Relaxed structures from a DFT study of B on Ge's site at the perfect screw dislocation in Ge (Fd-3m)

They can include metastable forms and reference structures, such as a clean host or a free molecule. Learned potentials proposed many of the starting structures, and made any amorphous part.

Carriers that the clean core traps (Ge576, charge +2), relaxed in r2SCAN:
576
Lattice="21.2816 -19.7002 2.0054 20.7081 19.7002 -2.014 0 0 16.0607" pbc="T T T"
Ge 30.172 10.251 -1.004
Ge 27.837 9.48 -0.777
Ge 13.864 6.901 -0.661
Ge 13.871 9.36 -0.727
Ge 25.523 6.195 -0.567
Ge 16.187 10.203 -0.587
Ge 23.174 10.284 -0.574
Ge 16.188 12.665 -0.552
Ge 25.487 13.591 -0.613
Ge 18.552 6.138 -0.494
Ge 20.866 6.98 -0.484
Ge 20.857 9.443 -0.53
Ge 23.167 12.749 -0.52
Ge 18.501 13.505 -0.478
Ge 18.584 3.678 -0.344
Ge 18.479 15.966 -0.336
Ge 20.782 16.822 -0.317
Ge 20.719 19.279 -0.053
Ge 14.185 -0.473 0.048
Ge 16.443 0.378 -0.032
Ge 40.812 0.404 0.002
Ge 5.836 0.474 0.083
Ge 30.07 0.546 0.281
Ge 25.755 -3.661 0.414
Ge 14.111 -2.938 0.377
Ge 5.713 2.923 0.375
Ge 36.072 3.621 0.402
Ge 33.758 2.755 0.525
Ge 28.074 -2.819 0.559
Ge 8.044 3.674 0.63
Ge 11.824 -6.295 0.75
Ge 11.832 -3.874 0.669
Ge 8.044 6.153 0.734
Ge 30.464 -6.971 0.872
Ge 31.352 6.969 0.878
Ge 10.36 9.42 1.01
Ge 31.357 9.431 0.952
Ge 9.47 -6.987 1.083
Ge 10.358 6.952 1.091
Ge 32.779 -6.173 1.229
Ge 28.998 6.275 1.211
Ge 12.696 10.191 1.235
Ge 32.779 -3.694 1.332
Ge 28.992 3.854 1.291
Ge 26.676 10.29 1.281
Ge 26.673 12.76 1.343
Ge 7.063 -2.773 1.436
Ge 12.748 2.8 1.403
Ge 15.048 6.105 1.394
Ge 17.361 9.401 1.437
Ge 24.35 9.473 1.417
Ge 15.014 13.48 1.443
Ge 15.067 3.642 1.549
Ge 22.041 6.169 1.531
Ge 17.367 6.939 1.488
Ge 24.357 7.01 1.452
Ge 19.677 10.241 1.477
Ge 19.669 12.702 1.525
Ge 21.981 13.545 1.511
Ge 4.75 -3.639 1.56
Ge 35.111 -2.941 1.587
Ge 26.712 2.919 1.584
Ge 10.751 -0.566 1.677
Ge 19.759 2.858 1.698
Ge 22.066 3.705 1.674
Ge 21.951 16.005 1.661
Ge 34.989 -0.492 1.879
Ge 26.639 0.454 1.915
Ge 17.538 -0.452 2.036
Ge 24.381 -0.397 1.995
Ge 2.291 0.441 1.986
Ge 12.967 0.371 1.964
Ge 19.84 0.401 1.984
Ge 37.305 0.373 1.986
Ge 6.972 -0.338 2.114
Ge 20.041 -16.839 2.279
Ge 22.344 -15.983 2.298
Ge 22.239 -3.696 2.307
Ge 17.593 -2.912 2.283
Ge 22.322 -13.523 2.44
Ge 19.957 -6.998 2.446
Ge 15.285 -3.753 2.386
Ge 24.545 -2.844 2.352
Ge 37.257 2.822 2.359
Ge 4.542 3.743 2.388
Ge 17.655 -12.766 2.482
Ge 24.636 -12.682 2.514
Ge 17.648 -10.302 2.536
Ge 24.636 -10.22 2.55
Ge 19.966 -9.461 2.492
Ge 15.299 -6.213 2.53
Ge 22.271 -6.156 2.456
Ge 15.335 -13.608 2.574
Ge 26.959 -6.919 2.624
Ge 10.622 -2.892 2.616
Ge 12.985 -9.499 2.739
Ge 26.952 -9.378 2.689
Ge 12.986 -7.046 2.744
Ge 29.315 -3.652 2.694
Ge 32.551 3.639 2.661
Ge 29.296 -6.126 2.817
Ge 9.198 3.01 2.763
Ge 32.545 6.109 2.805
Ge 30.105 0.594 2.93
Ge 9.101 0.601 3.048
Ge 30.175 10.265 3.017
Ge 33.983 -7.056 3.234
Ge 8.298 -6.13 3.161
Ge 30.2 3.004 3.214
Ge 11.546 6.115 3.169
Ge 8.312 -3.654 3.283
Ge 11.549 3.644 3.315
Ge 27.846 7.017 3.283
Ge 13.864 9.396 3.295
Ge 27.844 9.479 3.268
Ge 31.627 -2.897 3.361
Ge 13.87 6.93 3.361
Ge 16.188 10.211 3.428
Ge 23.171 10.276 3.439
Ge 25.482 13.578 3.39
Ge 18.544 6.13 3.519
Ge 25.524 6.2 3.456
Ge 20.86 6.973 3.528
Ge 20.853 9.436 3.483
Ge 16.182 12.672 3.463
Ge 23.165 12.739 3.492
Ge 18.496 13.514 3.539
Ge 36.284 -3.761 3.592
Ge 3.545 -2.835 3.627
Ge 16.259 2.818 3.615
Ge 25.543 3.74 3.587
Ge 38.589 -2.914 3.692
Ge 23.237 2.894 3.704
Ge 18.572 3.667 3.667
Ge 18.472 15.976 3.683
Ge 20.776 16.826 3.703
Ge 38.538 -0.455 3.938
Ge 27.977 -0.341 3.866
Ge 3.379 -0.39 3.985
Ge 21.006 -0.42 4.021
Ge 16.305 0.369 3.991
Ge 23.289 0.437 3.99
Ge 33.972 0.369 4.013
Ge 40.836 0.402 3.989
Ge 20.696 19.282 3.989
Ge 13.985 -0.488 4.099
Ge 5.636 0.462 4.064
Ge 23.521 -16.805 4.28
Ge 18.861 -16.029 4.32
Ge 18.765 -3.729 4.307
Ge 21.071 -2.877 4.284
Ge 31.759 -0.574 4.301
Ge 18.79 -6.19 4.447
Ge 25.748 -3.639 4.424
Ge 14.109 -2.938 4.392
Ge 5.71 2.926 4.392
Ge 36.068 3.642 4.431
Ge 18.834 -13.566 4.469
Ge 25.808 -13.499 4.525
Ge 21.149 -12.72 4.457
Ge 21.143 -10.256 4.502
Ge 23.462 -9.415 4.542
Ge 16.475 -7.027 4.524
Ge 23.456 -6.95 4.489
Ge 28.065 -2.777 4.543
Ge 14.166 -12.789 4.63
Ge 16.479 -9.49 4.559
Ge 25.776 -6.108 4.586
Ge 11.775 -3.687 4.646
Ge 33.75 2.797 4.574
Ge 28.128 -12.683 4.697
Ge 14.164 -10.332 4.697
Ge 28.13 -10.226 4.712
Ge 7.989 3.863 4.685
Ge 11.78 -6.168 4.751
Ge 8 6.282 4.764
Ge 30.469 -6.986 4.892
Ge 31.358 6.949 4.882
Ge 30.459 -9.447 4.966
Ge 10.364 9.429 5.026
Ge 31.355 9.417 4.961
Ge 9.464 -6.968 5.109
Ge 10.354 6.969 5.1
Ge 32.824 -6.301 5.228
Ge 29.042 6.15 5.242
Ge 32.835 -3.881 5.308
Ge 29.047 3.67 5.346
Ge 12.693 10.208 5.28
Ge 26.659 10.313 5.294
Ge 7.073 -2.814 5.418
Ge 12.759 2.76 5.45
Ge 15.046 6.09 5.407
Ge 24.343 9.472 5.433
Ge 26.656 12.771 5.362
Ge 22.033 6.171 5.545
Ge 17.366 6.933 5.504
Ge 24.348 7.009 5.468
Ge 17.361 9.398 5.45
Ge 19.68 10.239 5.491
Ge 19.674 12.703 5.535
Ge 15.016 13.482 5.467
Ge 21.989 13.549 5.524
Ge 4.755 -3.66 5.561
Ge 35.112 -2.942 5.6
Ge 26.713 2.92 5.601
Ge 15.075 3.621 5.569
Ge 9.066 0.553 5.69
Ge 19.752 2.859 5.709
Ge 22.058 3.71 5.686
Ge 21.962 16.012 5.672
Ge 35.189 -0.478 5.928
Ge 26.837 0.47 5.894
Ge 17.534 -0.456 6.002
Ge 6.853 -0.386 5.978
Ge 24.516 -0.388 6.002
Ge 19.817 0.401 5.971
Ge 37.445 0.373 6.008
Ge 12.847 0.325 6.129
Ge 2.286 0.438 6.054
Ge 20.047 -16.843 6.289
Ge 22.351 -15.992 6.309
Ge 22.251 -3.685 6.326
Ge 17.585 -2.912 6.289
Ge 15.279 -3.759 6.405
Ge 24.563 -2.836 6.378
Ge 37.279 2.818 6.366
Ge 4.539 3.743 6.401
Ge 22.328 -13.53 6.453
Ge 17.658 -12.757 6.501
Ge 24.642 -12.689 6.529
Ge 19.97 -9.453 6.51
Ge 19.962 -6.991 6.465
Ge 15.299 -6.219 6.536
Ge 22.278 -6.148 6.474
Ge 15.34 -13.597 6.602
Ge 17.652 -10.294 6.553
Ge 24.635 -10.228 6.564
Ge 26.953 -6.948 6.631
Ge 9.197 2.877 6.631
Ge 12.978 -9.498 6.724
Ge 26.96 -9.414 6.697
Ge 12.976 -7.036 6.709
Ge 29.274 -3.662 6.677
Ge 32.51 3.637 6.708
Ge 29.277 -6.133 6.824
Ge 10.624 -3.02 6.778
Ge 32.525 6.112 6.83
Ge 31.724 -0.62 6.944
Ge 30.173 10.251 7.026
Ge 10.719 -0.61 7.063
Ge 8.277 -6.126 7.187
Ge 31.625 -3.029 7.23
Ge 11.526 6.109 7.176
Ge 27.836 7.029 7.249
Ge 33.978 -7.035 7.3
Ge 8.272 -3.656 7.331
Ge 11.508 3.635 7.298
Ge 13.871 9.36 7.304
Ge 27.837 9.481 7.253
Ge 30.201 2.873 7.376
Ge 13.864 6.901 7.37
Ge 16.187 10.203 7.443
Ge 25.487 13.591 7.417
Ge 18.552 6.138 7.537
Ge 25.523 6.195 7.463
Ge 20.866 6.98 7.546
Ge 20.857 9.443 7.501
Ge 23.174 10.284 7.456
Ge 16.188 12.665 7.478
Ge 23.167 12.749 7.51
Ge 36.281 -3.76 7.604
Ge 3.565 -2.839 7.632
Ge 16.278 2.826 7.641
Ge 25.538 3.735 7.606
Ge 18.501 13.505 7.553
Ge 38.584 -2.913 7.718
Ge 23.23 2.893 7.71
Ge 18.583 3.678 7.686
Ge 18.479 15.966 7.695
Ge 20.782 16.822 7.713
Ge 33.852 0.321 7.878
Ge 38.534 -0.458 8.007
Ge 3.519 -0.389 8.007
Ge 20.982 -0.419 8.01
Ge 27.856 -0.39 8.027
Ge 16.443 0.378 7.998
Ge 23.285 0.433 7.958
Ge 40.813 0.404 8.032
Ge 20.719 19.279 7.977
Ge 14.185 -0.473 8.078
Ge 5.836 0.474 8.113
Ge 23.515 -16.802 8.305
Ge 18.872 -16.022 8.331
Ge 18.757 -3.723 8.318
Ge 21.063 -2.876 8.295
Ge 30.073 0.548 8.314
Ge 25.756 -3.661 8.444
Ge 14.111 -2.938 8.408
Ge 5.713 2.923 8.406
Ge 36.072 3.621 8.432
Ge 18.842 -13.562 8.481
Ge 25.81 -13.497 8.549
Ge 21.154 -12.719 8.468
Ge 21.146 -10.258 8.515
Ge 16.465 -7.028 8.541
Ge 23.456 -6.957 8.505
Ge 18.782 -6.187 8.462
Ge 14.149 -12.777 8.649
Ge 16.473 -9.49 8.576
Ge 23.462 -9.418 8.556
Ge 25.775 -6.124 8.598
Ge 28.074 -2.818 8.589
Ge 33.758 2.756 8.556
Ge 14.146 -10.307 8.711
Ge 11.832 -3.874 8.7
Ge 8.044 3.674 8.66
Ge 28.122 -12.662 8.764
Ge 28.127 -10.209 8.757
Ge 11.824 -6.295 8.78
Ge 8.044 6.153 8.764
Ge 30.465 -6.97 8.902
Ge 31.352 6.969 8.908
Ge 30.463 -9.438 8.983
Ge 10.359 9.419 9.04
Ge 31.358 9.431 8.982
Ge 9.47 -6.987 9.114
Ge 10.358 6.952 9.121
Ge 28.998 6.276 9.242
Ge 32.78 -6.172 9.259
Ge 28.992 3.855 9.323
Ge 12.696 10.19 9.266
Ge 26.676 10.29 9.311
Ge 32.779 -3.693 9.363
Ge 12.748 2.8 9.433
Ge 15.048 6.106 9.425
Ge 24.349 9.473 9.447
Ge 26.673 12.76 9.374
Ge 7.063 -2.773 9.467
Ge 17.367 6.939 9.518
Ge 24.357 7.01 9.482
Ge 17.361 9.401 9.467
Ge 19.678 10.24 9.508
Ge 15.014 13.48 9.474
Ge 21.981 13.545 9.541
Ge 4.749 -3.639 9.59
Ge 35.111 -2.941 9.617
Ge 26.712 2.919 9.615
Ge 15.067 3.642 9.579
Ge 22.04 6.169 9.561
Ge 19.669 12.702 9.555
Ge 10.751 -0.566 9.707
Ge 19.759 2.858 9.729
Ge 22.066 3.706 9.705
Ge 21.951 16.005 9.692
Ge 34.988 -0.491 9.908
Ge 26.639 0.454 9.943
Ge 24.381 -0.397 10.025
Ge 2.291 0.441 10.016
Ge 12.967 0.371 9.995
Ge 19.839 0.401 10.014
Ge 37.305 0.372 10.016
Ge 17.537 -0.451 10.066
Ge 6.972 -0.338 10.144
Ge 20.041 -16.839 10.31
Ge 22.344 -15.983 10.328
Ge 22.239 -3.696 10.337
Ge 17.593 -2.911 10.313
Ge 15.285 -3.753 10.417
Ge 24.545 -2.844 10.382
Ge 37.257 2.822 10.39
Ge 4.542 3.743 10.418
Ge 22.322 -13.523 10.47
Ge 17.655 -12.766 10.512
Ge 24.636 -12.682 10.545
Ge 19.966 -9.461 10.522
Ge 19.957 -6.998 10.476
Ge 22.271 -6.156 10.486
Ge 15.335 -13.609 10.605
Ge 17.648 -10.302 10.566
Ge 24.636 -10.22 10.58
Ge 15.299 -6.213 10.56
Ge 10.622 -2.891 10.646
Ge 26.953 -9.378 10.719
Ge 26.959 -6.919 10.654
Ge 29.315 -3.653 10.725
Ge 32.55 3.639 10.692
Ge 12.985 -9.499 10.77
Ge 12.986 -7.046 10.775
Ge 29.297 -6.126 10.847
Ge 9.198 3.01 10.794
Ge 32.545 6.109 10.835
Ge 30.105 0.592 10.959
Ge 30.175 10.265 11.047
Ge 9.1 0.601 11.078
Ge 8.298 -6.13 11.192
Ge 30.199 3.001 11.245
Ge 11.546 6.115 11.199
Ge 33.983 -7.057 11.264
Ge 8.312 -3.654 11.313
Ge 11.549 3.644 11.345
Ge 27.846 7.018 11.313
Ge 13.864 9.396 11.326
Ge 27.843 9.48 11.298
Ge 31.626 -2.897 11.392
Ge 13.87 6.93 11.392
Ge 25.482 13.578 11.421
Ge 18.544 6.13 11.549
Ge 25.524 6.2 11.487
Ge 20.853 9.436 11.513
Ge 16.188 10.211 11.459
Ge 23.171 10.276 11.47
Ge 16.182 12.671 11.494
Ge 23.164 12.739 11.522
Ge 36.283 -3.761 11.622
Ge 16.259 2.818 11.645
Ge 25.543 3.74 11.618
Ge 20.86 6.973 11.558
Ge 18.496 13.513 11.57
Ge 38.589 -2.915 11.723
Ge 3.544 -2.836 11.657
Ge 23.237 2.894 11.734
Ge 18.572 3.667 11.697
Ge 18.472 15.975 11.714
Ge 20.776 16.826 11.733
Ge 27.976 -0.344 11.894
Ge 38.538 -0.455 11.969
Ge 3.379 -0.391 12.015
Ge 16.305 0.37 12.021
Ge 23.288 0.437 12.02
Ge 33.972 0.37 12.043
Ge 40.836 0.402 12.02
Ge 20.696 19.281 12.02
Ge 13.985 -0.488 12.129
Ge 21.005 -0.42 12.051
Ge 5.636 0.461 12.094
Ge 23.521 -16.805 12.31
Ge 18.765 -3.729 12.337
Ge 21.071 -2.878 12.314
Ge 31.759 -0.572 12.33
Ge 18.861 -16.029 12.351
Ge 14.109 -2.938 12.422
Ge 5.71 2.925 12.422
Ge 18.834 -13.566 12.499
Ge 21.15 -12.72 12.487
Ge 21.143 -10.257 12.532
Ge 23.457 -6.951 12.519
Ge 18.79 -6.19 12.478
Ge 25.748 -3.639 12.455
Ge 36.068 3.642 12.461
Ge 25.808 -13.499 12.555
Ge 16.479 -9.49 12.59
Ge 23.462 -9.415 12.573
Ge 16.475 -7.027 12.555
Ge 25.777 -6.108 12.616
Ge 28.064 -2.778 12.574
Ge 33.75 2.797 12.605
Ge 14.166 -12.789 12.66
Ge 28.128 -12.683 12.728
Ge 14.164 -10.332 12.728
Ge 28.13 -10.226 12.742
Ge 11.775 -3.687 12.677
Ge 7.989 3.862 12.715
Ge 11.78 -6.167 12.781
Ge 8 6.282 12.795
Ge 30.469 -6.987 12.923
Ge 31.357 6.95 12.913
Ge 30.459 -9.447 12.997
Ge 31.355 9.417 12.991
Ge 9.464 -6.968 13.14
Ge 10.354 6.968 13.131
Ge 10.364 9.429 13.057
Ge 32.824 -6.301 13.258
Ge 32.834 -3.882 13.339
Ge 29.041 6.15 13.271
Ge 12.693 10.208 13.311
Ge 26.658 10.313 13.325
Ge 7.073 -2.814 13.448
Ge 29.045 3.67 13.375
Ge 15.046 6.09 13.438
Ge 26.656 12.771 13.393
Ge 12.759 2.76 13.48
Ge 17.366 6.933 13.535
Ge 24.348 7.009 13.498
Ge 17.361 9.398 13.481
Ge 24.343 9.472 13.463
Ge 19.68 10.239 13.521
Ge 15.015 13.481 13.498
Ge 4.755 -3.66 13.592
Ge 35.112 -2.943 13.631
Ge 26.712 2.919 13.631
Ge 15.075 3.621 13.599
Ge 22.033 6.171 13.576
Ge 19.673 12.703 13.566
Ge 21.989 13.549 13.554
Ge 9.067 0.553 13.72
Ge 19.752 2.859 13.739
Ge 22.058 3.71 13.716
Ge 21.962 16.012 13.703
Ge 26.837 0.469 13.923
Ge 17.534 -0.456 14.032
Ge 35.188 -0.479 13.958
Ge 6.853 -0.386 14.009
Ge 24.516 -0.388 14.032
Ge 19.818 0.401 14.002
Ge 37.445 0.373 14.037
Ge 2.286 0.438 14.084
Ge 12.847 0.325 14.159
Ge 20.047 -16.843 14.32
Ge 22.351 -15.993 14.339
Ge 17.585 -2.912 14.319
Ge 15.279 -3.759 14.435
Ge 22.251 -3.685 14.356
Ge 24.564 -2.836 14.408
Ge 37.278 2.818 14.396
Ge 4.539 3.743 14.431
Ge 22.328 -13.531 14.483
Ge 17.658 -12.756 14.531
Ge 19.97 -9.454 14.54
Ge 19.962 -6.991 14.496
Ge 22.279 -6.148 14.504
Ge 15.34 -13.596 14.632
Ge 24.642 -12.689 14.559
Ge 17.652 -10.294 14.584
Ge 24.635 -10.229 14.594
Ge 15.299 -6.219 14.566
Ge 26.96 -9.415 14.728
Ge 12.976 -7.036 14.739
Ge 26.954 -6.948 14.662
Ge 29.274 -3.662 14.708
Ge 9.197 2.877 14.661
Ge 32.51 3.636 14.739
Ge 12.978 -9.497 14.754
Ge 10.624 -3.02 14.808
Ge 29.277 -6.134 14.854
Ge 32.524 6.111 14.86
Ge 31.725 -0.62 14.973
Ge 10.719 -0.61 15.094
Ge 8.277 -6.126 15.217
Ge 11.526 6.108 15.206
Ge 33.977 -7.035 15.331
Ge 31.625 -3.029 15.26
Ge 11.508 3.635 15.328
Ge 27.836 7.028 15.279
Ge 8.272 -3.656 15.361
Ge 30.199 2.871 15.403
Ge 36.281 -3.761 15.635
Ge 25.538 3.735 15.637
Ge 38.584 -2.913 15.748
Ge 3.565 -2.839 15.663
Ge 16.278 2.826 15.671
Ge 23.23 2.893 15.74
Ge 33.852 0.319 15.909
Ge 38.533 -0.458 16.037
Ge 3.519 -0.39 16.037
Ge 20.983 -0.419 16.04
Ge 23.285 0.433 15.988
Ge 27.853 -0.391 16.058
Ge 23.515 -16.803 16.336
Ge 18.757 -3.723 16.348
Ge 21.063 -2.876 16.325
Ge 18.871 -16.022 16.362
Ge 18.841 -13.562 16.512
Ge 21.154 -12.719 16.498
Ge 21.145 -10.258 16.545
Ge 23.455 -6.957 16.535
Ge 18.782 -6.187 16.492
Ge 25.809 -13.498 16.579
Ge 16.473 -9.49 16.606
Ge 23.462 -9.419 16.586
Ge 16.465 -7.028 16.571
Ge 25.775 -6.124 16.628
Ge 14.149 -12.777 16.679
Ge 14.145 -10.307 16.741
Ge 28.122 -12.662 16.794
Ge 28.127 -10.209 16.788
Ge 30.463 -9.438 17.014
